Relaxed point defects in LiNbSSe (R3m)

Each is one defect in a periodic cell, named by the atoms that it adds and removes. Nearby atoms may have rearranged, and its site needn't be the most stable one. Unless it was free, the lattice is the bulk crystal's, which may come from another functional.

One interstitial Nb atom (Li12Nb13S12Se12, charge -2, atomic moments summing to 0.8 μB), loosely relaxed in r2SCAN+rVV10:
49
Lattice="-6.8474 1.9767 -6.6404 -1.7118 -6.9183 -6.6404 -8.5592 0.9883 6.6404" pbc="T T T"
Nb -8.524 -4.615 -10.173
Se -11.946 -2.965 -8.492
Se -8.419 -2.926 -8.259
Li -10.322 -4.026 -6.672
Li -3.423 -4.034 -6.674
Li -13.587 -3.921 -6.673
Li -6.813 -3.999 -6.568
Li -8.549 -0.997 -6.565
Li -5.038 -0.976 -6.331
S -8.618 -5.023 -5.186
S -10.336 -2.05 -5.185
S -11.993 -4.991 -5.105
S -5.075 -4.932 -5.07
S -6.949 -2.08 -5.135
S -13.64 -1.965 -5.121
S -8.485 0.974 -5.073
Nb -7.009 -4.097 -3.562
Nb -10.28 -3.998 -3.574
Nb -13.672 -3.92 -3.557
Nb -8.729 -1.116 -3.563
Nb -15.387 -1.017 -3.554
Nb -11.953 -0.992 -3.565
Nb -10.222 1.965 -3.552
Nb -3.084 -4.15 -3.537
Nb -4.894 -2.184 -3.521
Nb -6.013 -0.247 -3.527
Se -11.959 -4.974 -1.882
Se -8.504 0.954 -1.85
Se -8.608 -5.017 -1.806
Se -6.972 -2.09 -1.756
Se -13.632 -1.951 -1.848
Se -10.325 -2.044 -1.807
Se -15.311 0.959 -1.845
Se -11.925 0.978 -1.837
Se -3.204 -2.003 -1.643
Se -5.012 1.126 -1.646
Li -5.092 -2.94 -0.062
Li -6.767 -0.039 -0.062
Li -8.476 -2.96 0.002
Li -10.146 0.01 -0.03
Li -0.034 -0.029 -0.033
Li -3.342 0.012 0.072
S -10.146 -3.928 1.332
S -11.731 -1.138 1.374
S -13.661 2.203 1.37
S -8.483 -1.012 1.516
S -5.075 -0.994 1.51
Nb -10.193 -0.06 3.086
Nb -6.803 -0.032 3.077

One interstitial Se atom (Li12Nb12S12Se13, charge +2), loosely relaxed in r2SCAN+rVV10:
49
Lattice="-6.8474 1.9767 -6.6404 -1.7118 -6.9183 -6.6404 -8.5592 0.9883 6.6404" pbc="T T T"
Nb -8.461 -4.923 -10.072
Se -11.97 -2.925 -8.458
Se -8.539 -2.925 -8.473
Li -13.634 -3.964 -6.69
Li -10.259 -3.957 -6.679
Li -3.451 -4.042 -6.654
Li -6.825 -3.928 -6.653
Li -8.559 -1.143 -6.659
Li -5.207 -1.014 -6.659
Li -16.587 -3.691 -6.61
S -11.979 -4.951 -5.197
S -8.513 -4.947 -5.185
S -13.67 -1.967 -5.159
S -3.46 -2.012 -5.174
S -5.152 -4.976 -5.084
S -1.712 -4.969 -5.114
S -10.257 -1.954 -5.118
S -6.883 -1.973 -5.103
S -5.168 0.957 -5.129
S -8.557 1.02 -4.608
Nb -13.738 -3.963 -3.646
Nb -10.216 -3.974 -3.648
Nb -3.435 -3.973 -3.598
Nb -6.832 -3.948 -3.562
Nb -15.416 -1.019 -3.609
Nb -5.154 -1.01 -3.592
Nb -8.602 -1.103 -3.456
Nb -11.974 -1.008 -3.54
Nb -10.414 1.981 -3.42
Se -11.976 -4.839 -2.082
Se -3.469 -2.044 -1.964
Se -15.35 0.92 -1.978
Se -8.538 -4.935 -1.898
Se -13.699 -2.005 -1.896
Se -10.309 -2.053 -1.819
Se -6.807 -2.003 -1.817
Se -12.077 0.949 -1.794
Se -8.56 0.973 -1.762
Se -5.064 0.954 -1.844
Se -1.653 -0.614 -0.067
Li -5.11 -2.953 -0.007
Li -8.536 -2.928 -0.03
Li -10.3 -0.026 -0.031
Li -6.887 -0.03 -0.016
Li -3.878 0.16 0.083
S -8.561 -1.001 1.48
S -5.144 -1.018 1.565
Nb -10.298 -0.009 3.005
Nb -6.864 0.023 3.042

One interstitial Se atom (Li12Nb12S12Se13, charge +4), loosely relaxed in r2SCAN+rVV10:
49
Lattice="-6.8474 1.9767 -6.6404 -1.7118 -6.9183 -6.6404 -8.5592 0.9883 6.6404" pbc="T T T"
Nb -8.54 -4.93 -10.2
Se -8.569 -2.928 -8.559
Se -11.95 -2.915 -8.503
Li -7.081 -4.081 -6.824
Li -13.67 -3.91 -6.665
Li -8.749 -0.932 -6.72
Li -10.281 -3.866 -6.61
Li -12.008 -1.004 -6.615
Se -5.159 -2.964 -5.388
S -1.694 -4.962 -5.155
S -5.143 1.009 -5.155
S -11.936 -4.89 -5.086
S -8.559 -4.939 -5.093
S -13.683 -1.973 -5.116
S -5.15 -5.41 -5.019
S -10.313 -1.957 -5.029
S -7.266 -1.75 -5.011
S -8.586 0.972 -5.049
Nb -3.435 -3.973 -3.682
Nb -5.16 -0.987 -3.68
Nb -13.707 -3.945 -3.579
Nb -6.839 -3.945 -3.626
Nb -15.402 -1.002 -3.579
Nb -10.285 -3.943 -3.508
Nb -12.013 -1.006 -3.493
Nb -8.714 -0.898 -3.409
Nb -10.266 1.81 -3.413
Se -8.531 -4.93 -1.865
Se -13.745 -2.014 -1.895
Se -6.789 -1.978 -1.862
Se -3.44 -1.991 -1.946
Se -5.103 0.955 -1.915
Se -12.012 -4.926 -1.812
Se -15.398 0.946 -1.811
Se -10.302 -2 -1.738
Se -12.011 0.97 -1.744
Se -8.436 1.054 -1.713
Li -11.816 -3.105 -0.128
Li -3.469 -0.198 -0.078
Li -10.086 0.106 -0.079
Li -13.713 0.226 -0.129
Li -8.51 -2.967 -0.022
Li -6.773 -0.052 0.032
Li -0.044 -0.027 -0.049
S -8.486 -0.976 1.553
S -5.135 -1.036 1.612
S -11.605 -0.777 1.552
Nb -6.843 -0.013 3.129
Nb -10.122 0.083 3.133

One interstitial Se atom (Li12Nb12S12Se13, charge -2), loosely relaxed in r2SCAN+rVV10:
49
Lattice="-6.8474 1.9767 -6.6404 -1.7118 -6.9183 -6.6404 -8.5592 0.9883 6.6404" pbc="T T T"
Nb -8.523 -4.922 -10.163
Se -8.461 -2.982 -8.368
Se -12.341 -3.357 -8.153
Li -10.295 -3.906 -6.713
Li -3.442 -3.909 -6.598
Li -5.113 -1.038 -6.596
Li -13.843 -4.011 -6.53
Li -6.749 -3.894 -6.471
Li -8.424 -1.011 -6.532
S -8.599 -4.96 -5.224
S -1.652 -5.047 -5.247
S -11.987 -4.914 -5.172
S -13.707 -1.991 -5.189
S -10.245 -1.944 -5.216
S -5.199 1.064 -5.232
S -8.544 1 -5.101
S -5.069 -4.918 -4.981
S -6.797 -1.936 -4.973
Nb -12.013 -1.004 -3.665
Nb -3.031 -3.965 -3.586
Nb -13.726 -3.933 -3.595
Nb -10.297 -3.925 -3.632
Nb -15.396 -1.034 -3.596
Nb -8.631 -0.982 -3.536
Nb -4.974 -0.657 -3.548
Nb -10.306 1.925 -3.53
Nb -7.113 -4.108 -3.438
Se -5.061 -2.953 -2.738
Se -11.963 -4.862 -1.9
Se -13.664 -1.969 -1.882
Se -10.382 -1.964 -1.917
Se -12.023 0.885 -1.917
Se -15.315 0.953 -1.905
Se -8.76 -5.058 -1.829
Se -3.001 -1.757 -1.769
Se -8.584 0.975 -1.81
Se -5.096 1.081 -1.71
Se -7.352 -2.069 -1.54
Li -5.134 -2.963 -0.149
Li -0.124 -0.081 -0.061
Li -6.819 -0.04 -0.067
Li -10.222 0.026 -0.018
Li -8.654 -3.062 0.101
Li -3.369 0.124 0.102
S -5.089 -0.985 1.422
S -8.53 -1.008 1.469
S -11.866 -0.914 1.479
Nb -6.83 -0.03 3.007
Nb -10.134 0.079 3.026

One interstitial Se atom (Li12Nb12S12Se13, charge -4), loosely relaxed in r2SCAN+rVV10:
49
Lattice="-6.8474 1.9767 -6.6404 -1.7118 -6.9183 -6.6404 -8.5592 0.9883 6.6404" pbc="T T T"
Nb -8.452 -5.005 -10.246
Se -11.969 -3.214 -8.399
Se -8.425 -3.103 -8.422
Li -1.912 -6.869 -6.702
Li -13.623 -3.885 -6.691
Li -10.255 -3.997 -6.623
Li -3.478 -3.901 -6.557
Li -6.762 -3.93 -6.517
Li -8.373 -1.146 -6.45
S -11.987 -4.98 -5.182
S -8.559 -4.948 -5.181
S -13.691 -1.991 -5.159
S -10.276 -1.989 -5.19
S -1.787 -4.945 -5.126
S -3.361 -1.944 -5.116
S -8.542 0.999 -5.128
S -5.118 -4.882 -5.006
S -6.822 -1.954 -5.049
Nb -5.071 -0.475 -3.857
Nb -13.82 -4.067 -3.664
Nb -11.991 -0.948 -3.651
Nb -10.282 -3.96 -3.613
Nb -15.421 -1.004 -3.583
Nb -10.299 1.902 -3.576
Nb -8.642 -0.982 -3.534
Nb -7.028 -3.988 -3.417
Nb -3.245 -3.959 -3.369
Se -5.156 -2.494 -2.507
Se -11.998 -4.898 -1.867
Se -13.67 -2.012 -1.922
Se -10.417 -1.965 -1.929
Se -11.98 0.939 -1.868
Se -15.267 0.967 -1.906
Se -8.696 -5.03 -1.847
Se -8.552 0.971 -1.827
Se -5.109 0.955 -1.749
Se -7.524 -2.114 -1.452
Se -2.778 -2.073 -1.457
Li -13.692 -0.035 -0.06
Li -6.835 -0.039 -0.058
Li -5.134 -2.904 -0.043
Li -10.235 -0.042 0.026
Li -3.375 0.049 0.006
Li -8.695 -3.207 0.187
S -13.755 2.219 1.086
S -5.104 -0.958 1.398
S -8.556 -0.996 1.486
Nb -6.808 -0.03 3.014
Nb -10.192 -0.022 3.105

One interstitial Se atom (Li12Nb12S12Se13, charge +1, atomic moments summing to 0.8 μB), loosely relaxed in r2SCAN+rVV10:
49
Lattice="-6.8474 1.9767 -6.6404 -1.7118 -6.9183 -6.6404 -8.5592 0.9883 6.6404" pbc="T T T"
Nb -8.477 -4.925 -10.07
Se -8.528 -2.914 -8.477
Se -11.967 -2.915 -8.434
Li -3.454 -4.063 -6.655
Li -13.644 -3.972 -6.698
Li -10.245 -3.944 -6.672
Li -8.551 -1.138 -6.661
Li -5.215 -1.009 -6.663
Li -6.826 -3.926 -6.648
Li -16.616 -3.7 -6.611
S -11.974 -4.948 -5.216
S -8.506 -4.943 -5.175
S -13.673 -1.97 -5.184
S -3.465 -2.021 -5.184
S -5.154 -4.98 -5.075
S -1.713 -4.978 -5.109
S -6.884 -1.972 -5.102
S -10.242 -1.936 -5.12
S -5.172 0.961 -5.129
S -8.583 0.996 -4.586
Nb -13.722 -3.952 -3.66
Nb -10.232 -3.955 -3.658
Nb -3.436 -3.984 -3.593
Nb -6.829 -3.945 -3.551
Nb -15.4 -1.015 -3.627
Nb -11.991 -1.018 -3.554
Nb -5.158 -1.01 -3.59
Nb -8.579 -1.1 -3.43
Nb -10.398 1.996 -3.395
Se -11.973 -4.85 -2.092
Se -3.456 -2.034 -1.981
Se -15.366 0.93 -1.998
Se -8.553 -4.943 -1.906
Se -13.707 -2.012 -1.897
Se -5.056 0.961 -1.853
Se -10.318 -2.056 -1.818
Se -6.793 -2.003 -1.799
Se -12.079 0.938 -1.794
Se -8.557 0.971 -1.731
Li -8.547 -2.937 -0.04
Li -5.089 -2.94 -0.002
Se -1.688 -0.618 -0.033
Li -10.305 -0.032 -0.036
Li -6.871 -0.025 -0.01
Li -3.885 0.186 0.086
S -8.554 -1.005 1.454
S -5.124 -1.015 1.571
Nb -10.29 -0.019 2.985
Nb -6.858 0 3.034

One interstitial Se atom (Li12Nb12S12Se13, charge +3, atomic moments summing to 0.8 μB), loosely relaxed in r2SCAN+rVV10:
49
Lattice="-6.8474 1.9767 -6.6404 -1.7118 -6.9183 -6.6404 -8.5592 0.9883 6.6404" pbc="T T T"
Nb -8.552 -4.937 -10.196
Se -11.948 -2.917 -8.521
Se -8.569 -2.933 -8.527
Li -7.077 -4.087 -6.809
Li -13.667 -3.911 -6.664
Li -8.742 -0.933 -6.711
Li -10.288 -3.864 -6.61
Li -12.01 -1.004 -6.626
Se -5.129 -2.952 -5.423
S -1.675 -4.98 -5.167
S -5.148 1.024 -5.165
S -11.941 -4.888 -5.085
S -8.561 -4.938 -5.105
S -13.689 -1.977 -5.118
S -5.118 -5.408 -5.01
S -10.321 -1.949 -5.033
S -7.256 -1.724 -4.985
S -8.596 0.969 -5.048
Nb -3.397 -4.007 -3.689
Nb -6.836 -3.93 -3.651
Nb -5.177 -0.955 -3.685
Nb -13.711 -3.947 -3.575
Nb -15.41 -1.006 -3.576
Nb -10.28 -3.94 -3.513
Nb -12.025 -1.01 -3.49
Nb -8.734 -0.892 -3.401
Nb -10.272 1.801 -3.407
Se -3.428 -1.988 -1.971
Se -8.518 -4.92 -1.877
Se -13.756 -2.018 -1.893
Se -6.793 -1.972 -1.87
Se -5.106 0.953 -1.89
Se -12 -4.92 -1.814
Se -15.39 0.954 -1.812
Se -10.318 -2.007 -1.733
Se -12.024 0.964 -1.742
Se -8.45 1.051 -1.7
Li -11.817 -3.117 -0.103
Li -3.467 -0.195 -0.074
Li -10.087 0.109 -0.078
Li -13.723 0.223 -0.108
Li -8.51 -2.964 -0.021
Li -6.779 -0.054 0.032
Li -0.046 -0.03 -0.042
S -11.589 -0.789 1.519
S -8.487 -0.981 1.554
S -5.138 -1.04 1.609
Nb -6.844 -0.009 3.127
Nb -10.128 0.08 3.135

One interstitial Se atom (Li12Nb12S12Se13, charge -3, atomic moments summing to 0.8 μB), loosely relaxed in r2SCAN+rVV10:
49
Lattice="-6.8474 1.9767 -6.6404 -1.7118 -6.9183 -6.6404 -8.5592 0.9883 6.6404" pbc="T T T"
Nb -8.499 -4.954 -10.227
Se -11.966 -3.238 -8.39
Se -8.413 -3.089 -8.402
Li -1.902 -6.871 -6.708
Li -13.616 -3.876 -6.688
Li -10.262 -4.003 -6.628
Li -3.487 -3.907 -6.553
Li -6.76 -3.946 -6.513
Li -8.382 -1.157 -6.459
S -11.995 -4.975 -5.17
S -8.565 -4.957 -5.18
S -13.694 -1.957 -5.182
S -10.28 -1.991 -5.186
S -1.774 -4.94 -5.122
S -3.36 -1.961 -5.094
S -8.533 0.987 -5.134
S -5.113 -4.89 -4.994
S -6.831 -1.971 -5.028
Nb -5.082 -0.522 -3.878
Nb -12.008 -0.963 -3.651
Nb -13.777 -3.957 -3.648
Nb -10.305 -3.961 -3.613
Nb -15.408 -1.011 -3.577
Nb -10.276 1.896 -3.576
Nb -8.642 -0.999 -3.542
Nb -7.044 -4.007 -3.409
Nb -3.232 -3.986 -3.364
Se -5.151 -2.546 -2.508
Se -12.008 -4.895 -1.879
Se -13.672 -1.996 -1.901
Se -10.42 -1.968 -1.925
Se -11.971 0.937 -1.876
Se -15.27 0.972 -1.907
Se -8.713 -5.044 -1.846
Se -8.552 0.95 -1.838
Se -5.099 0.963 -1.811
Se -7.512 -2.115 -1.487
Se -2.787 -2.069 -1.486
Li -5.111 -2.893 -0.059
Li -13.685 -0.012 -0.066
Li -6.828 -0.043 -0.07
Li -10.247 -0.044 0.031
Li -3.386 0.045 0.003
Li -8.708 -3.181 0.165
S -13.727 2.253 1.154
S -5.098 -0.961 1.412
S -8.558 -0.993 1.501
Nb -6.807 -0.028 3.015
Nb -10.208 -0.009 3.102

One interstitial S atom (Li12Nb12S13Se12, charge +2), loosely relaxed in r2SCAN+rVV10:
49
Lattice="-6.8474 1.9767 -6.6404 -1.7118 -6.9183 -6.6404 -8.5592 0.9883 6.6404" pbc="T T T"
Nb -8.562 -4.966 -10.113
Se -8.567 -2.96 -8.414
Se -11.956 -2.943 -8.435
Li -13.746 -3.942 -6.639
Li -10.262 -3.942 -6.632
Li -6.758 -3.847 -6.619
Li -11.949 -0.981 -6.646
Li -8.532 -0.957 -6.624
Li -5.22 -0.908 -6.633
Li -6.851 1.868 -6.648
S -1.767 -5.082 -5.052
S -5.112 -4.91 -5.07
S -12.053 -4.806 -5.122
S -8.437 -4.777 -5.076
S -13.669 -1.975 -5.098
S -10.254 -1.925 -5.107
S -6.834 -1.918 -5.052
S -3.574 -1.911 -5.084
S -8.535 0.994 -5.068
S -5.141 1.016 -5.059
Nb -10.274 -3.872 -3.556
Nb -13.677 -3.915 -3.52
Nb -6.796 -3.886 -3.491
Nb -3.456 -3.942 -3.511
Nb -15.364 -1.187 -3.487
Nb -11.977 -0.955 -3.548
Nb -8.56 -0.962 -3.51
Nb -5.159 -0.935 -3.486
Nb -10.24 2.003 -3.516
Se -15.354 0.998 -2.003
Se -11.916 -4.931 -1.85
Se -8.544 -4.914 -1.841
Se -13.611 -1.968 -1.758
Se -10.275 -1.954 -1.847
Se -6.849 -1.929 -1.754
Se -3.365 -1.94 -1.839
Se -11.931 0.997 -1.791
Se -8.561 1.006 -1.801
Se -5.056 1.045 -1.787
Li -8.444 -3.219 -0.115
Li -10.413 0.09 -0.052
Li -6.496 0.067 -0.141
Li -3.332 0.034 0.033
Li -11.949 -2.934 0.053
S -9.303 -1.697 1.434
S -8.289 0.004 1.382
S -5.046 -0.963 1.532
Nb -10.346 0.082 3
Nb -6.636 0.089 3.106

One interstitial S atom (Li12Nb12S13Se12, charge +4), loosely relaxed in r2SCAN+rVV10:
49
Lattice="-6.8474 1.9767 -6.6404 -1.7118 -6.9183 -6.6404 -8.5592 0.9883 6.6404" pbc="T T T"
Nb -8.54 -4.93 -10.208
Se -11.95 -2.925 -8.51
Se -8.563 -2.943 -8.547
Li -6.941 -4.005 -6.767
Li -13.68 -3.919 -6.663
Li -8.748 -0.938 -6.729
Li -10.268 -3.879 -6.617
Li -12.016 -1.009 -6.619
S -1.7 -4.958 -5.16
S -5.132 -2.95 -5.2
S -5.142 1.002 -5.16
S -5.145 -5.385 -5.05
S -11.947 -4.892 -5.087
S -8.543 -4.93 -5.1
S -13.69 -1.976 -5.103
S -8.584 0.971 -5.064
S -10.321 -1.963 -5.041
S -7.239 -1.758 -5.042
Nb -3.439 -3.99 -3.688
Nb -5.173 -0.981 -3.687
Nb -13.713 -3.942 -3.567
Nb -6.814 -3.933 -3.641
Nb -15.405 -1.008 -3.568
Nb -10.288 -3.95 -3.517
Nb -12.012 -1.004 -3.494
Nb -8.706 -0.905 -3.441
Nb -10.269 1.816 -3.446
Se -8.529 -4.929 -1.88
Se -13.733 -2.004 -1.863
Se -6.795 -1.974 -1.867
Se -3.444 -1.994 -1.949
Se -5.113 0.969 -1.902
Se -12.005 -4.923 -1.81
Se -10.296 -2.004 -1.754
Se -15.394 0.953 -1.811
Se -12.012 0.979 -1.758
Se -8.452 1.045 -1.739
Li -11.927 -3.024 -0.099
Li -3.472 -0.194 -0.085
Li -0.04 -0.024 -0.051
Li -13.705 0.087 -0.101
Li -10.091 0.105 -0.089
Li -8.523 -2.971 -0.02
Li -6.779 -0.036 0.025
S -11.623 -0.785 1.538
S -8.495 -0.984 1.551
S -5.145 -1.039 1.598
Nb -6.851 -0.013 3.12
Nb -10.135 0.077 3.125

One interstitial S atom (Li12Nb12S13Se12, charge -2), loosely relaxed in r2SCAN+rVV10:
49
Lattice="-6.8474 1.9767 -6.6404 -1.7118 -6.9183 -6.6404 -8.5592 0.9883 6.6404" pbc="T T T"
Nb -8.546 -4.935 -10.185
Se -8.472 -3.006 -8.372
Se -12.104 -3.269 -8.267
Li -13.718 -3.979 -6.565
Li -10.293 -3.946 -6.637
Li -3.44 -3.919 -6.582
Li -8.497 -0.987 -6.57
Li -5.112 -1.033 -6.58
Li -6.764 -3.907 -6.506
S -8.616 -4.972 -5.196
S -1.662 -4.998 -5.209
S -10.277 -1.971 -5.181
S -5.159 1.053 -5.211
S -5.104 -4.987 -5.083
S -11.985 -4.94 -5.118
S -13.693 -1.979 -5.149
S -6.872 -1.929 -5.08
S -8.546 0.995 -5.122
Nb -13.714 -3.945 -3.562
Nb -10.288 -3.945 -3.585
Nb -15.409 -1.015 -3.561
Nb -11.993 -0.991 -3.618
Nb -8.632 -0.962 -3.56
Nb -10.283 1.904 -3.56
Nb -7.077 -4.088 -3.488
Nb -3.164 -4.05 -3.521
Nb -5.085 -0.713 -3.519
S -5.113 -2.95 -3.088
Se -11.967 -4.888 -1.85
Se -13.663 -1.966 -1.866
Se -10.329 -1.968 -1.872
Se -11.997 0.932 -1.872
Se -15.343 0.966 -1.853
Se -8.678 -5.012 -1.774
Se -8.583 0.97 -1.829
Se -3.147 -1.832 -1.689
Se -5.12 1.076 -1.726
Se -7.175 -1.937 -1.627
Li -5.119 -2.951 -0.247
Li -0.085 -0.054 -0.021
Li -10.216 0.025 0.029
Li -6.851 -0.025 0.004
Li -8.586 -2.978 0.079
Li -3.379 0.046 0.068
S -8.554 -0.995 1.526
S -5.129 -0.996 1.458
S -11.872 -0.928 1.483
Nb -10.194 0.045 3.094
Nb -6.847 -0.016 3.055

One interstitial S atom (Li12Nb12S13Se12, charge +1, atomic moments summing to 0.8 μB), loosely relaxed in r2SCAN+rVV10:
49
Lattice="-6.8474 1.9767 -6.6404 -1.7118 -6.9183 -6.6404 -8.5592 0.9883 6.6404" pbc="T T T"
Nb -8.566 -4.97 -10.113
Se -8.576 -2.976 -8.395
Se -11.96 -2.941 -8.42
Li -13.729 -3.94 -6.622
Li -10.265 -3.948 -6.614
Li -6.756 -3.849 -6.616
Li -11.947 -0.965 -6.631
Li -8.54 -0.956 -6.627
Li -5.205 -0.916 -6.629
Li -6.853 1.877 -6.645
S -5.113 -4.907 -5.075
S -12.041 -4.823 -5.101
S -8.432 -4.776 -5.074
S -13.681 -1.968 -5.089
S -10.257 -1.928 -5.104
S -6.837 -1.915 -5.054
S -3.566 -1.929 -5.069
S -8.538 0.994 -5.072
S -5.136 1.013 -5.059
S -1.769 -5.085 -5.048
Nb -11.984 -0.948 -3.552
Nb -3.449 -3.956 -3.499
Nb -13.673 -3.91 -3.515
Nb -10.255 -3.883 -3.546
Nb -6.795 -3.881 -3.486
Nb -15.407 -1.172 -3.482
Nb -8.565 -0.962 -3.51
Nb -5.159 -0.944 -3.482
Nb -10.243 2.012 -3.517
Se -15.363 1.004 -2
Se -10.29 -1.95 -1.852
Se -11.924 -4.943 -1.849
Se -8.537 -4.907 -1.82
Se -13.619 -1.961 -1.771
Se -6.85 -1.924 -1.752
Se -3.369 -1.936 -1.831
Se -11.939 1.006 -1.797
Se -8.569 1.009 -1.808
Se -5.05 1.047 -1.792
Li -8.436 -3.225 -0.116
Li -6.466 0.075 -0.145
Li -11.95 -2.944 0.049
Li -3.335 0.035 0.032
Li -10.422 0.095 -0.05
S -8.252 -0.006 1.29
S -9.294 -1.699 1.356
S -5.054 -0.948 1.538
Nb -10.317 0.045 2.992
Nb -6.666 0.119 3.115

One interstitial S atom (Li12Nb12S13Se12, charge -1, atomic moments summing to 0.8 μB), loosely relaxed in r2SCAN+rVV10:
49
Lattice="-6.8474 1.9767 -6.6404 -1.7118 -6.9183 -6.6404 -8.5592 0.9883 6.6404" pbc="T T T"
Nb -8.542 -4.933 -10.177
Se -8.459 -3.011 -8.369
Se -12.031 -3.252 -8.322
Li -13.698 -3.971 -6.599
Li -10.287 -3.957 -6.625
Li -3.442 -3.917 -6.576
Li -8.52 -0.988 -6.587
Li -5.112 -1.032 -6.576
Li -6.777 -3.914 -6.521
S -8.626 -4.979 -5.183
S -1.658 -4.989 -5.186
S -10.286 -1.978 -5.164
S -5.148 1.053 -5.189
S -5.117 -5.005 -5.09
S -11.988 -4.94 -5.11
S -13.693 -1.977 -5.142
S -6.894 -1.932 -5.089
S -3.313 -1.916 -5.127
S -8.544 0.995 -5.126
Nb -10.289 -3.953 -3.571
Nb -13.718 -3.939 -3.554
Nb -15.404 -1.016 -3.552
Nb -11.992 -0.993 -3.604
Nb -8.635 -0.958 -3.57
Nb -10.279 1.898 -3.569
Nb -7.09 -4.094 -3.497
Nb -3.179 -4.079 -3.497
Nb -5.121 -0.712 -3.499
S -5.127 -2.958 -3.136
Se -13.66 -1.963 -1.859
Se -10.316 -1.968 -1.866
Se -11.99 0.941 -1.867
Se -8.671 -5.008 -1.763
Se -11.97 -4.89 -1.845
Se -15.346 0.966 -1.846
Se -8.582 0.969 -1.842
Se -7.124 -1.886 -1.682
Se -3.166 -1.842 -1.714
Se -5.118 1.087 -1.724
Li -5.127 -2.955 -0.223
Li -8.574 -2.964 0.048
Li -10.227 0.021 0.015
Li -6.856 -0.015 0.015
Li -0.073 -0.046 -0.019
Li -3.392 0.027 0.052
S -8.554 -0.997 1.532
S -5.139 -1.002 1.477
Nb -10.19 0.045 3.1
Nb -6.854 -0.014 3.07

Li in place of one Nb atom (Li13Nb11S12Se12, charge +2), loosely relaxed in r2SCAN+rVV10:
48
Lattice="-6.8474 1.9767 -6.6404 -1.7118 -6.9183 -6.6404 -8.5592 0.9883 6.6404" pbc="T T T"
Li -8.543 -4.931 -13.12
Li -8.566 -4.955 -10.208
Se -11.947 -2.983 -8.512
Se -8.556 -2.895 -8.478
Li -10.223 -3.993 -6.689
Li -6.848 -3.95 -6.658
Li -13.683 -3.984 -6.636
Li -3.422 -3.98 -6.637
Li -12.03 -1.019 -6.637
Li -8.558 -1.006 -6.633
Li -5.152 -0.975 -6.637
S -3.39 -1.961 -5.179
S -11.936 -4.957 -5.108
S -5.101 -4.955 -5.069
S -8.534 -4.93 -5.119
S -1.713 -4.848 -5.097
S -13.742 -2.005 -5.051
S -10.317 -2.01 -5.121
S -6.838 -1.946 -5.068
S -8.65 0.935 -5.105
S -5.049 0.937 -5.095
Nb -8.677 -1.031 -3.553
Nb -10.37 1.894 -3.553
Nb -13.627 -4.055 -3.53
Nb -10.237 -3.964 -3.547
Nb -6.85 -3.956 -3.546
Nb -3.395 -3.826 -3.538
Nb -12.003 -0.999 -3.544
Nb -5.005 -1.03 -3.537
Nb -15.463 -0.881 -3.533
Se -13.726 -1.997 -1.866
Se -6.84 -1.949 -1.871
Se -8.599 0.962 -1.876
Se -11.914 -4.965 -1.822
Se -8.528 -4.93 -1.819
Se -10.306 -2.002 -1.826
Se -3.397 -1.969 -1.761
Se -5.067 0.949 -1.836
Se -15.389 1.049 -1.823
Se -12.019 0.966 -1.823
Li -8.581 -2.944 -0.001
Li -10.212 0.033 -0.044
Li -6.856 0.046 -0.046
Li -3.438 0.008 0.006
S -5.187 -1.015 1.517
S -8.549 -0.943 1.534
Nb -10.285 -0.008 3.101
Nb -6.839 0.031 3.094

Li in place of one Nb atom (Li13Nb11S12Se12, charge +1, atomic moments summing to 0.8 μB), loosely relaxed in r2SCAN+rVV10:
48
Lattice="-6.8474 1.9767 -6.6404 -1.7118 -6.9183 -6.6404 -8.5592 0.9883 6.6404" pbc="T T T"
Li -8.535 -4.932 -13.098
Li -8.549 -4.945 -10.199
Se -11.965 -2.978 -8.495
Se -8.555 -2.887 -8.472
Li -10.222 -3.984 -6.691
Li -6.864 -3.959 -6.668
Li -13.699 -3.997 -6.636
Li -3.414 -3.974 -6.633
Li -12.029 -1.016 -6.629
Li -8.561 -1.002 -6.628
Li -5.138 -0.974 -6.633
S -3.386 -1.963 -5.171
S -11.938 -4.956 -5.12
S -8.541 -4.932 -5.114
S -5.116 -4.948 -5.088
S -1.714 -4.847 -5.096
S -13.755 -2.013 -5.055
S -10.315 -2.004 -5.112
S -6.838 -1.951 -5.079
S -8.634 0.947 -5.103
S -5.045 0.93 -5.093
Nb -8.645 -1.02 -3.555
Nb -10.348 1.931 -3.556
Nb -13.618 -4.056 -3.529
Nb -10.256 -3.968 -3.548
Nb -6.842 -3.949 -3.55
Nb -3.441 -3.844 -3.538
Nb -5.023 -1.06 -3.535
Nb -12.021 -1.008 -3.547
Nb -15.467 -0.875 -3.532
Se -13.736 -2.003 -1.862
Se -6.842 -1.956 -1.861
Se -8.576 0.975 -1.882
Se -11.915 -4.963 -1.814
Se -8.536 -4.933 -1.828
Se -10.303 -1.997 -1.838
Se -3.391 -1.972 -1.771
Se -5.053 0.939 -1.828
Se -15.385 1.046 -1.815
Se -12.012 0.967 -1.836
Li -10.206 0.034 -0.057
Li -8.597 -2.952 -0.001
Li -3.438 0.001 0.01
Li -6.847 0.051 -0.05
S -5.181 -1.013 1.524
S -8.547 -0.947 1.52
Nb -10.269 0.001 3.098
Nb -6.851 0.021 3.091
